Computed properties of Cd4AtCl7 (P1)

Cd4AtCl7 was built from ZnAt2 (I-42d; itself a constructed crystal) by replacing Zn by Mg, then replacing Mg by Cd, then replacing 87.5% of the At by Cl in an ordered pattern.

Method
The DFT code relaxed the cell in PBEsol, with the DFT code's soft PAW datasets, plane waves to 620 eV, Gaussian smearing of 0.02 eV. That geometry also served for the hybrid HISS+SOC. A copy was also relaxed with the hybrid HSE06.

Computing times, on virtual CPUs of a shared Intel Xeon server
Method | k-points | One run
PBEsol | 4×4×3 | 3.1 min on 2 CPUs
r2SCAN | 4×4×3 | 1.7 min on 2 CPUs
HISS+SOC | 3×3×2 | 15 min on 12 CPUs
HSE06 | 3×3×2 | 4.7 min on 4 CPUs
One run is the wall time to compute the 12-atom cell from scratch, at fixed geometry with those k-points, plus any analysis of its bands, orbitals and charges, which differs between methods. Semilocal runs correct the energies, forces and stresses of HISS+SOC and HSE06 for a coarse k-mesh, and a single run's time leaves them out.

Spin-orbit coupling splits the 6p bands of At by 2 eV or more, so the gaps, masses and densities of states of a method without it are rough. HISS is a doubly range-separated hybrid on PBE, with exact exchange only at middle range. The HSE06 k-mesh is coarse, which can put its gap about 0.05 eV off.

Structure
The crystal is triclinic (P1). Its primitive cell in extended XYZ format, in Å:
12
Lattice="-2.9041 -2.9952 -5.4773 -3.163 -3.0321 5.6296 -6.0336 5.9938 0.1144" pbc="T T T"
Cd -6.077 -3.025 2.859
Cd -6.186 2.974 2.946
Cd -6.026 5.97 0.11
Cd -6.02 -0.02 0.149
Cl -7.429 4.542 -1.333
Cl -7.61 -1.435 -1.141
Cl -7.507 1.407 1.573
Cl -4.311 -1.559 -4.094
Cl -10.58 1.332 -1.108
Cl -4.627 -1.653 1.374
Cl -7.645 1.452 -3.894
At -4.474 1.835 -1.298

Stability
At 0 K, r2SCAN in a DFT program finds a vibration that is very soft or unstable.

Properties
Method | Band gap (eV) | Formation energy (eV/atom) | Volume per atom (Å³) | Harmonic-mean electron mass (m_e)
PBEsol | 2.31 | −1.004 | 33.64 | 0.419
HSE06 | 3.62 | −1.170 | 38.43 | 0.479
HISS+SOC | 3.40 | n/a | n/a | 0.428

In PBEsol the gap is direct in this ordered cell; the valence edge is mainly At p. The machine-learned potential PET-MAD-S 1.6 has no result, as it relaxes the crystal to another structure.